Relaxed structures from a DFT study of interstitial H at the Σ7 (321)[-111] symmetric tilt grain boundary in CsCl-type NiAl

They can include metastable forms and reference structures, such as a clean host or a free molecule. Learned potentials proposed many of the starting structures, and made any amorphous part.

A slab (Al102HNi102), relaxed in r2SCAN with the first 30 atoms held:
205
Lattice="8.267 -6.1864 0 6.6136 6.1864 0 0 0 38.38" pbc="T T F"
Al 2.469 1.008 17.353
Al 7.429 1.008 17.353
Al 12.389 1.008 17.353
Ni 3.372 -1.266 17.664
Ni 8.333 -1.266 17.664
Ni 13.293 -1.266 17.664
Al 5.861 -1.213 17.665
Al 10.822 -1.213 17.665
Al 7.515 4.973 17.665
Ni 8.164 -5.253 17.869
Ni 4.858 0.933 17.869
Ni 9.818 0.933 17.869
Al 9.157 -3.253 18.703
Ni 6.627 -3.219 18.742
Al 5.85 2.933 18.703
Al 10.81 2.933 18.703
Ni 3.32 2.967 18.742
Ni 8.281 2.967 18.742
Ni 4.914 -1.077 19.807
Ni 9.875 -1.077 19.807
Al 2.439 -1.022 19.806
Al 7.399 -1.022 19.806
Al 12.36 -1.022 19.806
Ni 6.568 5.109 19.807
Al 7.417 -4.951 20.29
Al 4.11 1.235 20.29
Al 9.071 1.235 20.29
Ni 1.628 1.28 20.394
Ni 6.588 1.28 20.394
Ni 11.548 1.28 20.394
Al 2.546 0.943 6.488
Al 7.506 0.943 6.488
Al 12.466 0.943 6.488
Ni 8.287 -5.304 6.647
Ni 4.98 0.883 6.647
Ni 9.941 0.883 6.647
Al 5.888 -1.258 7.114
Al 10.848 -1.258 7.115
Al 7.541 4.929 7.114
Ni 3.403 -1.179 7.312
Ni 8.363 -1.179 7.312
Ni 13.323 -1.179 7.312
Al 9.189 -3.422 7.821
Al 5.882 2.764 7.821
Al 10.842 2.764 7.821
Ni 6.74 -3.413 7.937
Ni 3.433 2.773 7.938
Ni 8.393 2.773 7.937
Al 4.208 0.54 8.791
Al 9.168 0.54 8.791
Al 14.129 0.54 8.791
Ni 1.72 0.553 8.776
Ni 6.68 0.553 8.776
Ni 11.64 0.553 8.776
Al 2.571 -1.677 9.488
Ni 5.059 -1.708 9.463
Al 7.531 -1.677 9.488
Ni 10.019 -1.708 9.464
Al 12.491 -1.677 9.488
Ni 6.713 4.478 9.463
Al 5.895 -3.88 10.235
Al 2.589 2.306 10.235
Al 7.549 2.306 10.235
Ni 8.39 -3.879 10.258
Ni 5.083 2.307 10.258
Ni 10.044 2.307 10.258
Al 0.907 0.08 11.031
Ni 3.385 0.081 11.032
Al 5.867 0.08 11.031
Ni 8.345 0.081 11.032
Al 10.827 0.08 11.031
Ni 13.305 0.081 11.032
Al 4.228 -2.114 11.799
Ni 6.704 -2.129 11.773
Al 9.188 -2.114 11.799
Ni 11.665 -2.129 11.773
Al 5.882 4.072 11.799
Ni 8.358 4.057 11.773
Ni 9.999 -4.316 12.544
Ni 6.692 1.87 12.544
Ni 11.652 1.87 12.544
Al 7.527 -4.33 12.554
Al 4.22 1.856 12.554
Al 9.18 1.856 12.554
Al 2.591 -0.36 13.29
Al 7.552 -0.36 13.29
Al 12.512 -0.36 13.29
Ni 5.079 -0.337 13.335
Ni 10.039 -0.337 13.335
Ni 6.733 5.85 13.335
Al 5.884 -2.558 14.078
Ni 8.364 -2.602 14.127
Al 10.844 -2.558 14.078
Ni 5.057 3.585 14.127
Al 7.538 3.629 14.078
Ni 10.018 3.585 14.127
Ni 6.634 -4.76 14.834
Ni 3.327 1.427 14.834
Ni 8.287 1.426 14.834
Al 9.156 -4.796 14.897
Al 5.849 1.391 14.897
Al 10.809 1.391 14.897
Ni 1.854 -0.791 15.539
Ni 6.814 -0.791 15.54
Ni 11.774 -0.791 15.54
Al 4.277 -0.73 15.575
Al 9.237 -0.73 15.574
Al 5.93 5.457 15.575
Ni 5.026 -3.039 16.346
Ni 9.986 -3.039 16.346
Ni 6.679 3.148 16.346
Al 7.508 -3.149 16.428
Al 4.201 3.037 16.428
Al 9.161 3.037 16.428
Al 4.009 -2.751 21.327
Ni 6.447 -2.781 21.261
Al 8.969 -2.751 21.327
Ni 11.406 -2.78 21.26
Al 5.661 3.435 21.326
Ni 8.099 3.406 21.26
Al 0.786 -0.503 21.991
Ni 3.282 -0.479 21.966
Al 5.746 -0.503 21.992
Ni 8.241 -0.479 21.967
Al 10.706 -0.503 21.993
Ni 13.202 -0.479 21.967
Ni 8.154 -4.516 22.727
Ni 4.848 1.671 22.727
Ni 9.806 1.671 22.728
Al 2.383 1.668 22.751
Al 7.342 1.667 22.75
Al 12.302 1.668 22.752
Ni 4.891 -2.288 23.544
Al 7.355 -2.29 23.516
Ni 9.854 -2.289 23.544
Al 12.315 -2.289 23.515
Ni 6.545 3.899 23.542
Al 9.008 3.898 23.514
Ni 1.592 -0.089 24.283
Al 4.063 -0.081 24.292
Ni 6.554 -0.09 24.285
Al 9.024 -0.083 24.294
Ni 11.515 -0.09 24.287
Al 13.983 -0.081 24.293
Al 9 -4.071 25.033
Al 5.695 2.117 25.033
Ni 8.179 2.119 25.048
Al 10.655 2.116 25.036
Ni 6.523 -4.065 25.053
Ni 3.217 2.12 25.054
Ni 3.234 -1.85 25.813
Ni 8.192 -1.852 25.815
Al 5.713 -1.846 25.833
Al 10.673 -1.848 25.833
Ni 4.887 4.338 25.815
Al 7.368 4.339 25.828
Ni 8.178 -5.828 26.604
Al 2.397 0.358 26.589
Ni 4.868 0.368 26.599
Al 7.358 0.358 26.59
Ni 9.831 0.36 26.604
Al 12.319 0.359 26.59
Ni 4.846 -3.623 27.323
Al 7.338 -3.626 27.341
Ni 9.803 -3.627 27.316
Al 4.031 2.567 27.339
Ni 6.497 2.571 27.314
Al 8.989 2.562 27.337
Al 4.062 -1.402 28.131
Ni 6.554 -1.401 28.138
Al 9.024 -1.404 28.137
Ni 11.52 -1.393 28.133
Al 5.716 4.782 28.144
Ni 8.207 4.785 28.127
Al 9.011 -5.39 28.894
Ni 3.235 0.776 28.918
Al 5.711 0.803 28.872
Ni 8.197 0.769 28.915
Al 10.663 0.798 28.888
Ni 13.153 0.766 28.912
Al 5.683 -3.177 29.573
Ni 8.165 -3.175 29.6
Al 10.637 -3.164 29.553
Ni 4.833 3.02 29.61
Al 7.333 3.018 29.57
Ni 9.807 3.023 29.59
Ni 4.912 -0.95 30.431
Al 2.399 -0.952 30.535
Ni 9.883 -0.955 30.454
Al 7.354 -0.941 30.543
Ni 6.565 5.246 30.45
Al 12.321 -0.955 30.578
Ni 1.591 1.32 31.097
Ni 6.554 1.303 31.054
Ni 11.503 1.301 31.058
Al 4.119 1.194 31.213
Al 7.365 -4.976 31.266
Al 9.032 1.211 31.261
Ni 11.391 -2.888 31.736
Ni 6.454 -2.832 31.724
Ni 8.121 3.352 31.718
Al 4.02 -2.768 31.883
Al 8.936 -2.719 31.873
Al 5.694 3.421 31.887
H 2.627 1.844 32.337

A slab (Al102HNi102), relaxed in r2SCAN with the first 30 atoms held:
205
Lattice="8.267 -6.1864 0 6.6136 6.1864 0 0 0 38.38" pbc="T T F"
Al 2.469 1.008 17.353
Al 7.429 1.008 17.353
Al 12.389 1.008 17.353
Ni 3.372 -1.266 17.664
Ni 8.333 -1.266 17.664
Ni 13.293 -1.266 17.664
Al 5.861 -1.213 17.665
Al 10.822 -1.213 17.665
Al 7.515 4.973 17.665
Ni 8.164 -5.253 17.869
Ni 4.858 0.933 17.869
Ni 9.818 0.933 17.869
Al 9.157 -3.253 18.703
Ni 6.627 -3.219 18.742
Al 5.85 2.933 18.703
Al 10.81 2.933 18.703
Ni 3.32 2.967 18.742
Ni 8.281 2.967 18.742
Ni 4.914 -1.077 19.807
Ni 9.875 -1.077 19.807
Al 2.439 -1.022 19.806
Al 7.399 -1.022 19.806
Al 12.36 -1.022 19.806
Ni 6.568 5.109 19.807
Al 7.417 -4.951 20.29
Al 4.11 1.235 20.29
Al 9.071 1.235 20.29
Ni 1.628 1.28 20.394
Ni 6.588 1.28 20.394
Ni 11.548 1.28 20.394
Al 2.545 0.943 6.488
Al 7.505 0.943 6.488
Al 12.465 0.943 6.487
Ni 8.286 -5.303 6.646
Ni 4.979 0.883 6.646
Ni 9.939 0.883 6.646
Al 5.887 -1.257 7.114
Al 10.847 -1.257 7.114
Al 7.54 4.929 7.114
Ni 3.402 -1.179 7.311
Ni 8.362 -1.179 7.311
Ni 13.322 -1.179 7.311
Al 9.187 -3.422 7.82
Al 5.881 2.764 7.82
Al 10.841 2.764 7.82
Ni 6.738 -3.413 7.937
Ni 3.432 2.773 7.937
Ni 8.392 2.773 7.937
Al 4.207 0.54 8.791
Al 9.167 0.54 8.791
Al 14.127 0.54 8.791
Ni 1.718 0.553 8.775
Ni 6.679 0.553 8.775
Ni 11.639 0.553 8.775
Al 2.57 -1.677 9.488
Ni 5.058 -1.708 9.463
Al 7.53 -1.677 9.488
Ni 10.018 -1.708 9.463
Al 12.49 -1.677 9.488
Ni 6.711 4.478 9.463
Al 5.894 -3.88 10.234
Al 2.588 2.306 10.235
Al 7.548 2.306 10.235
Ni 8.389 -3.879 10.258
Ni 5.082 2.307 10.258
Ni 10.043 2.307 10.257
Al 0.906 0.08 11.031
Ni 3.384 0.081 11.031
Al 5.866 0.08 11.031
Ni 8.344 0.081 11.031
Al 10.826 0.08 11.031
Ni 13.304 0.081 11.031
Al 4.227 -2.114 11.798
Ni 6.703 -2.129 11.772
Al 9.187 -2.114 11.798
Ni 11.664 -2.129 11.772
Al 5.881 4.072 11.798
Ni 8.357 4.057 11.772
Ni 9.998 -4.316 12.544
Ni 6.691 1.87 12.544
Ni 11.651 1.87 12.544
Al 7.526 -4.33 12.553
Al 4.219 1.856 12.553
Al 9.179 1.856 12.553
Al 2.591 -0.36 13.29
Al 7.551 -0.36 13.29
Al 12.511 -0.36 13.29
Ni 5.078 -0.337 13.335
Ni 10.039 -0.337 13.335
Ni 6.732 5.85 13.335
Al 5.884 -2.558 14.078
Ni 8.364 -2.602 14.127
Al 10.844 -2.558 14.078
Ni 5.057 3.585 14.127
Al 7.537 3.629 14.078
Ni 10.017 3.584 14.127
Ni 6.634 -4.76 14.834
Ni 3.327 1.426 14.834
Ni 8.287 1.426 14.834
Al 9.156 -4.796 14.897
Al 5.849 1.39 14.897
Al 10.809 1.391 14.896
Ni 1.854 -0.791 15.539
Ni 6.814 -0.791 15.539
Ni 11.774 -0.791 15.539
Al 4.276 -0.73 15.574
Al 9.237 -0.73 15.574
Al 5.93 5.457 15.574
Ni 5.026 -3.039 16.346
Ni 9.986 -3.039 16.346
Ni 6.679 3.148 16.346
Al 7.508 -3.149 16.428
Al 4.201 3.037 16.428
Al 9.161 3.037 16.428
Al 4.008 -2.751 21.328
Ni 6.446 -2.781 21.262
Ni 11.404 -2.78 21.259
Al 8.967 -2.75 21.327
Al 5.66 3.435 21.326
Ni 8.098 3.407 21.261
Al 0.784 -0.501 21.991
Ni 3.28 -0.478 21.968
Al 5.744 -0.503 21.993
Ni 8.241 -0.478 21.967
Al 10.704 -0.501 21.992
Ni 13.2 -0.478 21.966
Ni 8.151 -4.514 22.725
Ni 4.845 1.671 22.726
Ni 9.804 1.672 22.73
Al 2.381 1.67 22.752
Al 7.34 1.668 22.752
Al 12.299 1.668 22.753
Ni 4.889 -2.288 23.547
Al 7.352 -2.287 23.517
Ni 9.849 -2.285 23.542
Al 12.312 -2.289 23.513
Ni 6.544 3.9 23.54
Al 9.006 3.899 23.516
Ni 1.588 -0.086 24.282
Al 4.06 -0.08 24.295
Ni 6.549 -0.088 24.289
Al 9.021 -0.08 24.298
Ni 11.511 -0.091 24.288
Al 13.98 -0.078 24.29
Al 8.997 -4.066 25.032
Al 5.691 2.118 25.031
Al 10.651 2.115 25.039
Ni 6.518 -4.064 25.054
Ni 3.213 2.125 25.054
Ni 8.175 2.122 25.053
Ni 3.229 -1.853 25.816
Al 5.71 -1.845 25.836
Ni 8.189 -1.846 25.815
Al 10.67 -1.843 25.835
Ni 4.886 4.337 25.807
Al 7.364 4.343 25.826
Ni 8.172 -5.823 26.596
Al 2.394 0.359 26.585
Ni 4.869 0.366 26.605
Al 7.354 0.363 26.593
Ni 9.826 0.358 26.618
Al 12.311 0.356 26.59
Al 7.335 -3.615 27.337
Ni 9.8 -3.619 27.314
Al 4.027 2.569 27.34
Ni 6.49 2.577 27.31
Al 8.984 2.561 27.343
Ni 11.457 2.561 27.329
Al 4.062 -1.4 28.133
Ni 6.557 -1.39 28.141
Al 5.711 4.787 28.131
Ni 8.203 4.784 28.127
Al 9.021 -1.403 28.153
Ni 11.506 -1.396 28.151
Al 9.001 -5.386 28.872
Ni 3.23 0.766 28.901
Al 5.697 0.814 28.886
Ni 8.185 0.764 28.918
Al 10.65 0.799 28.9
Ni 13.146 0.785 28.897
Al 5.677 -3.157 29.573
Ni 8.148 -3.166 29.601
Al 10.625 -3.191 29.558
Ni 4.825 3.041 29.607
Al 7.323 3.014 29.573
Ni 9.801 3.037 29.592
Ni 4.908 -0.932 30.441
Ni 6.57 5.247 30.434
Al 2.403 -0.945 30.546
Ni 9.903 -0.938 30.53
Al 12.354 -0.93 30.531
Al 7.357 -0.948 30.566
Ni 1.567 1.283 31.043
Ni 11.506 1.325 31.049
Ni 6.529 1.299 31.06
Al 9.013 1.249 31.247
Al 7.356 -4.988 31.265
Al 4.05 1.227 31.259
Ni 6.452 -2.836 31.73
Ni 11.379 -2.796 31.712
Ni 8.1 3.372 31.722
Al 4.016 -2.759 31.889
Al 8.929 -2.85 31.904
Al 5.667 3.419 31.889
H 10.345 -1.543 32.042

A slab (Al102HNi102), relaxed in r2SCAN with the first 30 atoms held:
205
Lattice="8.267 -6.1864 0 6.6136 6.1864 0 0 0 38.38" pbc="T T F"
Al 2.469 1.008 17.353
Al 7.429 1.008 17.353
Al 12.389 1.008 17.353
Ni 3.372 -1.266 17.664
Ni 8.333 -1.266 17.664
Ni 13.293 -1.266 17.664
Al 5.861 -1.213 17.665
Al 10.822 -1.213 17.665
Al 7.515 4.973 17.665
Ni 8.164 -5.253 17.869
Ni 4.858 0.933 17.869
Ni 9.818 0.933 17.869
Al 9.157 -3.253 18.703
Ni 6.627 -3.219 18.742
Al 5.85 2.933 18.703
Al 10.81 2.933 18.703
Ni 3.32 2.967 18.742
Ni 8.281 2.967 18.742
Ni 4.914 -1.077 19.807
Ni 9.875 -1.077 19.807
Al 2.439 -1.022 19.806
Al 7.399 -1.022 19.806
Al 12.36 -1.022 19.806
Ni 6.568 5.109 19.807
Al 7.417 -4.951 20.29
Al 4.11 1.235 20.29
Al 9.071 1.235 20.29
Ni 1.628 1.28 20.394
Ni 6.588 1.28 20.394
Ni 11.548 1.28 20.394
H 9.417 -0.624 6.033
Al 2.541 0.946 6.49
Al 12.482 0.948 6.487
Al 7.456 0.995 6.501
Ni 8.296 -5.303 6.649
Ni 9.911 0.83 6.633
Ni 4.975 0.887 6.644
Al 5.886 -1.258 7.106
Al 7.551 4.929 7.111
Al 10.906 -1.276 7.159
Ni 3.409 -1.173 7.31
Ni 8.38 -1.151 7.271
Ni 13.341 -1.172 7.314
Al 9.185 -3.426 7.84
Al 5.873 2.77 7.833
Al 10.841 2.757 7.8
Ni 6.738 -3.41 7.924
Ni 3.432 2.766 7.944
Ni 8.403 2.762 7.921
Al 4.212 0.538 8.793
Ni 6.692 0.539 8.773
Ni 11.626 0.546 8.763
Al 14.128 0.547 8.795
Ni 1.72 0.55 8.782
Al 9.166 0.552 8.815
Al 2.574 -1.68 9.483
Ni 5.061 -1.712 9.456
Al 7.535 -1.681 9.477
Ni 10.023 -1.701 9.45
Al 12.502 -1.675 9.498
Ni 6.719 4.478 9.454
Al 5.894 -3.88 10.226
Al 2.586 2.309 10.239
Al 7.549 2.307 10.234
Ni 8.387 -3.879 10.264
Ni 5.082 2.306 10.254
Ni 10.047 2.315 10.261
Al 0.905 0.08 11.033
Ni 3.383 0.082 11.031
Al 5.867 0.078 11.029
Ni 8.339 0.079 11.039
Al 10.826 0.084 11.03
Ni 13.301 0.089 11.038
Al 4.229 -2.112 11.797
Ni 6.704 -2.13 11.77
Al 9.187 -2.114 11.797
Ni 11.661 -2.121 11.774
Al 5.881 4.073 11.796
Ni 8.357 4.059 11.77
Ni 9.999 -4.315 12.546
Ni 6.691 1.87 12.543
Ni 11.654 1.873 12.543
Al 7.527 -4.329 12.557
Al 4.219 1.859 12.552
Al 9.179 1.858 12.553
Al 2.591 -0.36 13.289
Al 7.55 -0.361 13.292
Al 12.512 -0.359 13.291
Ni 5.077 -0.337 13.334
Ni 10.039 -0.338 13.333
Ni 6.734 5.848 13.338
Al 5.885 -2.557 14.078
Ni 8.365 -2.602 14.13
Al 10.845 -2.558 14.079
Ni 5.06 3.584 14.128
Al 7.539 3.627 14.077
Ni 10.02 3.584 14.126
Ni 6.634 -4.76 14.834
Ni 3.327 1.427 14.833
Ni 8.289 1.425 14.835
Al 9.157 -4.796 14.898
Al 5.85 1.39 14.896
Al 10.81 1.39 14.897
Ni 1.854 -0.791 15.538
Ni 6.814 -0.791 15.539
Ni 11.775 -0.792 15.539
Al 4.277 -0.729 15.575
Al 9.238 -0.73 15.575
Al 5.93 5.456 15.575
Ni 5.027 -3.038 16.346
Ni 9.987 -3.039 16.347
Ni 6.68 3.148 16.347
Al 7.508 -3.15 16.429
Al 4.202 3.036 16.428
Al 9.162 3.037 16.428
Al 4.009 -2.751 21.327
Ni 6.446 -2.78 21.26
Al 8.969 -2.751 21.327
Ni 11.407 -2.78 21.26
Al 5.662 3.436 21.327
Ni 8.1 3.406 21.26
Al 0.786 -0.503 21.992
Ni 3.282 -0.479 21.967
Al 5.746 -0.503 21.992
Ni 8.242 -0.479 21.967
Al 10.706 -0.503 21.992
Ni 13.202 -0.479 21.967
Ni 8.154 -4.516 22.727
Ni 4.847 1.671 22.727
Ni 9.807 1.671 22.727
Al 2.382 1.668 22.752
Al 7.343 1.668 22.752
Al 12.303 1.668 22.752
Ni 4.892 -2.287 23.543
Al 7.355 -2.288 23.515
Ni 9.852 -2.287 23.543
Al 12.315 -2.288 23.516
Ni 6.545 3.9 23.543
Al 9.008 3.898 23.516
Ni 1.591 -0.088 24.286
Al 4.062 -0.081 24.293
Ni 6.551 -0.088 24.286
Al 9.022 -0.081 24.293
Ni 11.511 -0.088 24.286
Al 13.982 -0.081 24.293
Al 9.002 -4.069 25.035
Al 5.695 2.118 25.035
Al 10.655 2.118 25.035
Ni 6.525 -4.064 25.052
Ni 3.218 2.122 25.052
Ni 8.178 2.122 25.052
Ni 3.233 -1.85 25.814
Ni 8.193 -1.85 25.814
Al 5.714 -1.847 25.832
Al 10.674 -1.847 25.832
Ni 4.886 4.336 25.814
Al 7.367 4.339 25.832
Ni 8.178 -5.826 26.602
Al 2.398 0.359 26.588
Ni 4.871 0.361 26.602
Al 7.358 0.359 26.588
Ni 9.831 0.361 26.602
Al 12.318 0.359 26.588
Ni 4.848 -3.623 27.323
Al 7.338 -3.622 27.339
Ni 9.808 -3.623 27.323
Al 4.032 2.564 27.339
Ni 6.501 2.564 27.323
Al 8.992 2.564 27.339
Al 4.063 -1.402 28.136
Ni 6.556 -1.398 28.135
Al 9.024 -1.402 28.136
Ni 11.516 -1.398 28.135
Al 5.717 4.784 28.136
Ni 8.209 4.788 28.135
Al 9.006 -5.383 28.884
Ni 3.231 0.772 28.905
Al 5.7 0.803 28.884
Ni 8.191 0.772 28.905
Al 10.66 0.803 28.884
Ni 13.151 0.772 28.905
Al 5.679 -3.172 29.576
Ni 8.153 -3.158 29.598
Al 10.64 -3.172 29.576
Ni 4.846 3.029 29.598
Al 7.333 3.015 29.576
Ni 9.806 3.029 29.598
Ni 4.912 -0.941 30.438
Ni 9.872 -0.941 30.438
Ni 6.566 5.246 30.438
Al 2.402 -0.944 30.556
Al 7.362 -0.944 30.556
Al 12.322 -0.944 30.556
Ni 1.575 1.297 31.057
Ni 6.535 1.297 31.057
Ni 11.495 1.297 31.057
Al 7.368 -4.971 31.259
Al 4.061 1.215 31.259
Al 9.021 1.215 31.259
Ni 6.458 -2.832 31.721
Ni 11.418 -2.832 31.721
Ni 8.111 3.355 31.721
Al 4.024 -2.769 31.886
Al 8.984 -2.769 31.886
Al 5.677 3.418 31.886

A slab (Al102HNi102), relaxed in r2SCAN with the first 30 atoms held:
205
Lattice="8.267 -6.1864 0 6.6136 6.1864 0 0 0 38.38" pbc="T T F"
Al 2.469 1.008 17.353
Al 7.429 1.008 17.353
Al 12.389 1.008 17.353
Ni 3.372 -1.266 17.664
Ni 8.333 -1.266 17.664
Ni 13.293 -1.266 17.664
Al 5.861 -1.213 17.665
Al 10.822 -1.213 17.665
Al 7.515 4.973 17.665
Ni 8.164 -5.253 17.869
Ni 4.858 0.933 17.869
Ni 9.818 0.933 17.869
Al 9.157 -3.253 18.703
Ni 6.627 -3.219 18.742
Al 5.85 2.933 18.703
Al 10.81 2.933 18.703
Ni 3.32 2.967 18.742
Ni 8.281 2.967 18.742
Ni 4.914 -1.077 19.807
Ni 9.875 -1.077 19.807
Al 2.439 -1.022 19.806
Al 7.399 -1.022 19.806
Al 12.36 -1.022 19.806
Ni 6.568 5.109 19.807
Al 7.417 -4.951 20.29
Al 4.11 1.235 20.29
Al 9.071 1.235 20.29
Ni 1.628 1.28 20.394
Ni 6.588 1.28 20.394
Ni 11.548 1.28 20.394
Al 2.547 0.942 6.488
Al 7.507 0.942 6.488
Al 12.467 0.942 6.488
Ni 8.288 -5.305 6.647
Ni 4.981 0.882 6.647
Ni 9.941 0.882 6.647
Al 5.889 -1.259 7.114
Al 10.849 -1.259 7.114
Al 7.542 4.928 7.114
Ni 3.404 -1.18 7.312
Ni 8.364 -1.18 7.312
Ni 13.324 -1.18 7.312
Al 9.19 -3.423 7.82
Al 5.883 2.763 7.82
Al 10.843 2.763 7.82
Ni 6.74 -3.414 7.937
Ni 3.434 2.772 7.937
Ni 8.394 2.772 7.937
Al 4.209 0.539 8.791
Al 9.169 0.539 8.791
Al 14.129 0.539 8.791
Ni 1.72 0.552 8.776
Ni 6.681 0.552 8.776
Ni 11.641 0.552 8.775
Al 2.572 -1.678 9.488
Ni 5.06 -1.709 9.463
Al 7.532 -1.678 9.488
Ni 10.02 -1.709 9.463
Al 12.492 -1.678 9.488
Ni 6.713 4.477 9.463
Al 5.896 -3.881 10.235
Al 2.589 2.305 10.235
Al 7.55 2.305 10.235
Ni 8.391 -3.88 10.258
Ni 5.084 2.306 10.258
Ni 10.044 2.306 10.258
Al 0.908 0.079 11.031
Ni 3.385 0.08 11.031
Al 5.868 0.079 11.031
Ni 8.345 0.08 11.031
Al 10.828 0.079 11.031
Ni 13.306 0.08 11.031
Al 4.229 -2.115 11.799
Ni 6.705 -2.13 11.773
Al 9.189 -2.115 11.799
Ni 11.665 -2.13 11.772
Al 5.882 4.071 11.799
Ni 8.358 4.056 11.772
Ni 9.999 -4.317 12.544
Ni 6.692 1.869 12.544
Ni 11.653 1.869 12.544
Al 7.527 -4.331 12.554
Al 4.22 1.855 12.554
Al 9.181 1.855 12.554
Al 2.592 -0.361 13.29
Al 7.552 -0.361 13.29
Al 12.512 -0.361 13.29
Ni 5.08 -0.337 13.335
Ni 10.04 -0.337 13.335
Ni 6.733 5.849 13.335
Al 5.885 -2.558 14.078
Ni 8.365 -2.603 14.127
Al 10.845 -2.558 14.078
Ni 5.058 3.584 14.127
Al 7.538 3.628 14.078
Ni 10.018 3.584 14.127
Ni 6.634 -4.761 14.835
Ni 3.327 1.426 14.834
Ni 8.287 1.426 14.834
Al 9.156 -4.797 14.897
Al 5.85 1.39 14.897
Al 10.81 1.39 14.897
Ni 1.854 -0.791 15.539
Ni 6.815 -0.791 15.54
Ni 11.775 -0.791 15.54
Al 4.277 -0.731 15.574
Al 9.237 -0.73 15.574
Al 5.93 5.456 15.574
Ni 5.026 -3.039 16.346
Ni 9.987 -3.039 16.346
Ni 6.68 3.148 16.346
Al 7.508 -3.149 16.428
Al 4.201 3.037 16.428
Al 9.162 3.037 16.428
Al 4.008 -2.751 21.327
Ni 6.447 -2.78 21.262
Al 8.968 -2.751 21.328
Ni 11.405 -2.78 21.259
Al 5.661 3.436 21.326
Ni 8.098 3.407 21.261
Al 0.784 -0.501 21.991
Ni 3.28 -0.478 21.968
Al 5.745 -0.503 21.992
Ni 8.24 -0.48 21.967
Al 10.705 -0.503 21.992
Ni 13.201 -0.478 21.967
Ni 8.153 -4.514 22.73
Ni 4.846 1.672 22.724
Ni 9.806 1.671 22.728
Al 2.381 1.67 22.752
Al 7.341 1.667 22.75
Al 12.301 1.668 22.753
Ni 4.89 -2.285 23.546
Al 7.354 -2.288 23.518
Ni 9.851 -2.287 23.546
Al 12.313 -2.288 23.513
Ni 6.545 3.899 23.541
Al 9.007 3.898 23.515
Ni 1.591 -0.086 24.283
Al 4.061 -0.077 24.292
Ni 6.549 -0.088 24.285
Al 9.02 -0.081 24.293
Ni 11.51 -0.09 24.287
Al 13.982 -0.079 24.292
Al 9.001 -4.067 25.041
Al 5.692 2.118 25.031
Al 10.652 2.118 25.035
Ni 6.522 -4.064 25.055
Ni 3.217 2.127 25.053
Ni 8.173 2.122 25.052
Ni 3.231 -1.844 25.811
Al 5.714 -1.843 25.832
Ni 8.192 -1.85 25.819
Al 10.672 -1.846 25.839
Ni 4.888 4.336 25.805
Al 7.366 4.342 25.829
Ni 8.175 -5.826 26.6
Al 2.394 0.365 26.587
Ni 4.866 0.366 26.599
Al 7.355 0.358 26.59
Ni 9.824 0.36 26.597
Al 12.315 0.356 26.587
Ni 4.848 -3.616 27.314
Al 7.334 -3.627 27.342
Ni 9.805 -3.613 27.339
Al 4.028 2.572 27.339
Ni 6.498 2.565 27.314
Al 8.989 2.566 27.335
Al 4.062 -1.399 28.132
Ni 6.559 -1.403 28.14
Al 5.715 4.779 28.131
Ni 8.208 4.79 28.129
Al 9.023 -1.397 28.156
Ni 11.51 -1.391 28.155
Al 8.997 -5.384 28.884
Ni 3.228 0.782 28.903
Al 5.701 0.798 28.875
Ni 8.193 0.774 28.916
Al 10.654 0.814 28.86
Ni 13.128 0.752 28.917
Al 5.673 -3.178 29.574
Ni 8.14 -3.169 29.596
Al 10.63 -3.16 29.591
Ni 4.848 3.007 29.596
Al 7.326 3.019 29.571
Ni 9.803 3.027 29.593
Ni 4.917 -0.944 30.432
Ni 6.571 5.242 30.441
Al 12.363 -0.98 30.539
Al 2.408 -0.941 30.538
Ni 9.915 -0.897 30.527
Al 7.363 -0.948 30.561
Ni 1.573 1.289 31.055
Ni 6.522 1.296 31.052
Ni 11.466 1.262 31.077
Al 8.965 1.282 31.241
Al 7.359 -4.98 31.256
Al 4.061 1.198 31.26
Ni 11.426 -2.861 31.732
Ni 6.451 -2.842 31.717
H 10.455 0.117 31.735
Ni 8.097 3.398 31.724
Al 4.02 -2.754 31.881
Al 8.975 -2.8 31.882
Al 5.671 3.411 31.899
